Relaxed surfaces of Rb2Hf3Te6 (C2/m)

Miller indices refer to the conventional cell with roughly a = 7.0 Å, b = 12.0 Å, c = 9.1 Å, beta = 104.9°. A slab's termination, or an adsorbate's site, needn't be the most stable one. Unless it was free, the lattice is the bulk crystal's, which may come from another functional.

A (001) slab (6 Hf, 4 Rb and 12 Te atoms), relaxed in PBEsol:
22
Lattice="6.926 0 0 -3.463 5.9917 0 0 0 33.5546" pbc="T T F"
Rb 3.465 4.031 8.246
Te 1.176 0.065 10.646
Te 4.638 1.966 10.626
Te 1.093 4.01 10.627
Hf 2.327 2.054 12.357
Hf -1.182 3.997 12.356
Hf 2.303 5.982 12.356
Te 3.431 0.016 14.073
Te 0.01 1.989 14.072
Te 3.474 4.037 14.11
Rb 4.624 1.988 16.777
Rb 1.124 4.004 16.777
Te 2.274 1.955 19.445
Te -1.188 4.003 19.483
Te 2.316 5.976 19.482
Hf 3.445 0.01 21.199
Hf 0.004 1.995 21.198
Hf 3.421 3.938 21.197
Te 4.655 1.982 22.928
Te 1.11 4.026 22.929
Te -2.355 5.927 22.909
Rb 2.282 1.961 25.308

A (13-1) slab (12 Hf, 8 Rb and 24 Te atoms), relaxed in PBEsol:
44
Lattice="9.9564 0 0 -4.8053 10.9882 0 0 0 29.0747" pbc="T T F"
Te 3.349 0.372 7.878
Te 1.777 4.065 7.92
Te 0.219 7.721 7.919
Rb 2.033 10.777 8.039
Rb 4.798 5.579 9.081
Hf 2.025 1.967 9.791
Hf 0.441 5.662 9.84
Hf -1.218 9.282 9.786
Te -0.267 3.153 11.039
Te -1.907 6.817 11.047
Te -3.452 10.472 11.066
Te 3.987 2.832 11.445
Te 2.401 6.554 11.51
Te 0.736 10.139 11.462
Rb 8.467 0.297 12.792
Rb 6.82 4.1 12.854
Hf 3.414 0.426 13.035
Hf 1.807 4.092 12.992
Hf 0.18 7.695 13.025
Te 1.252 1.684 14.412
Te -0.35 5.266 14.439
Te -2 8.967 14.371
Te 3.899 5.028 14.636
Te 5.549 1.327 14.703
Te 2.297 8.611 14.662
Hf 3.369 2.6 16.05
Hf 0.135 9.868 16.04
Hf 1.742 6.203 16.083
Rb 6.685 6.195 16.221
Rb 5.039 9.998 16.282
Te 2.814 0.156 17.613
Te 1.148 3.741 17.565
Te -0.438 7.463 17.63
Te 5.456 3.477 18.027
Te 3.816 7.142 18.036
Te 2.196 10.811 18.008
Hf 3.108 4.633 19.234
Hf 4.767 1.013 19.289
Hf 1.525 8.328 19.284
Rb -1.249 4.716 19.994
Rb -3.289 10.506 21.036
Te 3.331 2.574 21.155
Te 1.772 6.23 21.154
Te 0.2 9.922 21.197
